Relaxed structures: Fm-3m HoTe(100) on Pnnm NiSb2(101)

9 cells of HoTe(100) on 4 of NiSb2(101), with [01-1] along [010]; the film is strained by −0.2% and −2.5% in the plane and +0.4% along its normal. The learned potential PET-MAD placed the film on the substrate, for up to three pairs of terminations. DFT then relaxed up to 6 Å on each side of the interface, with the rest of the substrate held and the rest of the film rigid, and the same atoms of each slab alone.

The interface (36 Ho, 32 Ni, 64 Sb and 36 Te atoms), relaxed in r2SCAN+rVV10:
168
Lattice="12.5889 0 0 0 12.8928 0 0 0 38.4" pbc="T T F"
Sb 0.939 2.286 7.436
Sb 7.234 2.286 7.436
Sb 2.21 5.511 7.444
Sb 8.505 5.511 7.444
Sb 0.939 8.732 7.436
Sb 7.234 8.732 7.436
Sb 2.21 11.958 7.444
Sb 8.505 11.958 7.444
Ni 0.052 0.081 8.228
Ni 6.347 0.081 8.228
Ni 3.094 3.307 8.233
Ni 9.389 3.307 8.233
Ni 0.052 6.528 8.228
Ni 6.347 6.528 8.228
Ni 3.094 9.753 8.233
Ni 9.389 9.753 8.233
Sb 4.01 0.977 8.614
Sb 10.305 0.977 8.614
Sb 5.434 4.196 8.614
Sb 11.729 4.196 8.614
Sb 4.01 7.424 8.614
Sb 10.305 7.424 8.614
Sb 5.434 10.643 8.614
Sb 11.729 10.643 8.614
Sb 0.903 0.366 10.507
Sb 7.198 0.366 10.507
Sb 2.241 3.59 10.51
Sb 8.535 3.59 10.51
Sb 0.903 6.813 10.507
Sb 7.198 6.813 10.507
Sb 2.241 10.037 10.51
Sb 8.535 10.037 10.51
Ni 3.165 1.292 11.097
Ni 9.459 1.292 11.097
Ni 6.274 4.512 11.098
Ni 12.569 4.512 11.098
Ni 3.165 7.738 11.097
Ni 9.459 7.738 11.097
Ni 6.274 10.959 11.098
Ni 12.569 10.959 11.098
Sb 5.406 2.211 11.79
Sb 11.7 2.211 11.79
Sb 4.033 5.435 11.789
Sb 10.328 5.435 11.789
Sb 5.406 8.658 11.79
Sb 11.7 8.658 11.79
Sb 4.033 11.882 11.789
Sb 10.328 11.882 11.789
Sb 8.562 1.335 13.509
Sb 2.271 1.354 13.534
Sb 0.859 4.578 13.526
Sb 7.159 4.578 13.486
Sb 2.264 7.804 13.53
Sb 8.6 7.842 13.489
Sb 0.879 11.029 13.535
Sb 7.158 11.038 13.517
Ni 9.437 5.502 14.143
Ni 0.015 2.262 14.221
Ni 6.291 2.264 14.173
Ni 3.118 5.489 14.201
Ni 0.013 8.725 14.207
Ni 6.314 8.711 14.18
Ni 9.437 11.918 14.199
Ni 3.136 11.95 14.225
Sb 10.343 3.188 14.784
Sb 5.375 6.401 14.784
Sb 4.047 9.644 14.809
Sb 11.698 12.839 14.85
Sb 4.031 3.197 14.852
Sb 11.697 6.426 14.867
Sb 10.36 9.63 14.895
Sb 5.392 12.864 14.862
Sb 8.566 5.648 16.517
Sb 7.174 2.416 16.605
Sb 7.218 8.793 16.646
Sb 0.941 2.367 16.745
Sb 0.863 8.846 16.744
Sb 2.21 5.61 16.773
Sb 8.529 11.988 16.751
Sb 2.233 12.095 16.767
Ni 9.397 3.356 17.109
Ni 6.28 6.54 17.141
Ni 12.53 6.492 17.245
Ni 3.174 9.804 17.2
Ni 6.314 0.136 17.264
Ni 12.513 0.097 17.279
Ni 3.219 3.323 17.251
Ni 9.474 9.708 17.329
Sb 10.263 1.116 17.668
Sb 5.413 4.332 17.713
Sb 4.05 7.582 17.791
Sb 5.437 10.757 17.784
Sb 11.657 4.206 17.885
Sb 10.333 7.395 18.022
Sb 4.083 1.062 18.074
Sb 11.699 10.695 18.1
Ho 7.764 1.298 19.5
Ho 7.946 5.693 19.493
Ho 7.957 10.124 19.537
Ho 12.154 1.459 19.871
Ho 3.795 5.582 19.985
Ho 3.706 9.869 20.063
Ho 11.822 5.843 20.39
Ho 3.778 1.438 21.033
Te 9.812 3.513 21.012
Te 1.569 3.625 20.976
Te 1.562 7.825 20.974
Te 5.914 7.789 20.975
Ho 11.977 10.069 21.041
Te 1.617 12.159 20.969
Te 9.86 12.297 21.029
Te 5.982 3.54 21.093
Te 5.886 12.097 21.136
Te 9.702 8.033 21.248
Te 12.053 5.726 23.948
Ho 1.574 3.587 24.023
Ho 9.942 3.573 23.997
Ho 1.582 7.869 24.024
Ho 5.805 7.878 23.99
Ho 1.59 12.18 23.999
Ho 9.937 12.189 24.034
Ho 5.795 3.587 24.075
Ho 9.963 7.875 24.142
Ho 5.798 12.161 24.076
Te 3.687 1.432 24.219
Te 12.065 1.432 24.222
Te 3.688 5.73 24.192
Te 3.681 10.015 24.177
Te 12.069 10.041 24.224
Te 7.867 1.432 24.421
Te 7.874 5.727 24.412
Te 7.872 10.027 24.434
Te 1.575 3.582 27.07
Te 5.771 3.582 27.07
Te 9.968 3.582 27.07
Te 1.575 7.879 27.07
Te 5.771 7.879 27.07
Te 9.968 7.879 27.07
Te 1.575 12.177 27.07
Te 5.771 12.177 27.07
Te 9.968 12.177 27.07
Ho 3.672 1.429 27.771
Ho 7.869 1.429 27.771
Ho 12.065 1.429 27.771
Ho 3.672 5.727 27.771
Ho 7.869 5.727 27.771
Ho 12.065 5.727 27.771
Ho 3.672 10.025 27.771
Ho 7.869 10.025 27.771
Ho 12.065 10.025 27.771
Ho 1.573 3.582 30.084
Ho 5.77 3.582 30.084
Ho 9.966 3.582 30.084
Ho 1.573 7.879 30.084
Ho 5.77 7.879 30.084
Ho 9.966 7.879 30.084
Ho 1.573 12.177 30.084
Ho 5.77 12.177 30.084
Ho 9.966 12.177 30.084
Te 3.672 1.434 30.879
Te 7.868 1.434 30.879
Te 12.065 1.434 30.879
Te 3.672 5.731 30.879
Te 7.868 5.731 30.879
Te 12.065 5.731 30.879
Te 3.672 10.029 30.879
Te 7.868 10.029 30.879
Te 12.065 10.029 30.879

The strained slab of Fm-3m HoTe(100) alone (36 Ho and 36 Te atoms), relaxed in r2SCAN+rVV10:
72
Lattice="12.5889 0 0 0 12.8928 0 0 0 24" pbc="T T F"
Te 1.579 3.57 6.936
Te 5.777 3.571 6.939
Te 9.972 3.571 6.939
Te 1.581 7.869 6.937
Te 5.775 7.868 6.939
Te 9.973 7.869 6.938
Te 1.579 12.167 6.935
Te 5.776 12.166 6.936
Te 9.972 12.165 6.937
Ho 3.677 1.422 7.699
Ho 7.875 1.421 7.7
Ho 12.07 1.422 7.699
Ho 3.676 5.718 7.699
Ho 7.875 5.721 7.7
Ho 12.071 5.72 7.7
Ho 3.677 10.019 7.699
Ho 7.873 10.018 7.699
Ho 12.071 10.018 7.699
Ho 1.58 3.571 10.027
Ho 5.775 3.57 10.029
Ho 9.972 3.57 10.029
Ho 1.578 7.868 10.027
Ho 5.777 7.869 10.029
Ho 9.973 7.868 10.029
Ho 1.58 12.165 10.026
Ho 5.775 12.165 10.027
Ho 9.973 12.167 10.028
Te 3.677 1.422 10.7
Te 7.873 1.422 10.7
Te 12.071 1.422 10.7
Te 3.678 5.721 10.7
Te 7.874 5.719 10.7
Te 12.07 5.719 10.701
Te 3.677 10.017 10.7
Te 7.875 10.018 10.7
Te 12.07 10.018 10.7
Te 1.577 3.574 13.311
Te 5.773 3.574 13.311
Te 9.97 3.574 13.311
Te 1.577 7.872 13.311
Te 5.773 7.872 13.311
Te 9.97 7.872 13.311
Te 1.577 12.169 13.311
Te 5.773 12.169 13.311
Te 9.97 12.169 13.311
Ho 3.674 1.422 14.012
Ho 7.871 1.422 14.012
Ho 12.067 1.422 14.012
Ho 3.674 5.719 14.012
Ho 7.871 5.719 14.012
Ho 12.067 5.719 14.012
Ho 3.674 10.017 14.012
Ho 7.871 10.017 14.012
Ho 12.067 10.017 14.012
Ho 1.575 3.574 16.325
Ho 5.772 3.574 16.325
Ho 9.968 3.574 16.325
Ho 1.575 7.871 16.325
Ho 5.772 7.871 16.325
Ho 9.968 7.871 16.325
Ho 1.575 12.169 16.325
Ho 5.772 12.169 16.325
Ho 9.968 12.169 16.325
Te 3.674 1.426 17.121
Te 7.87 1.426 17.121
Te 12.067 1.426 17.121
Te 3.674 5.723 17.121
Te 7.87 5.723 17.121
Te 12.067 5.723 17.121
Te 3.674 10.021 17.121
Te 7.87 10.021 17.121
Te 12.067 10.021 17.121
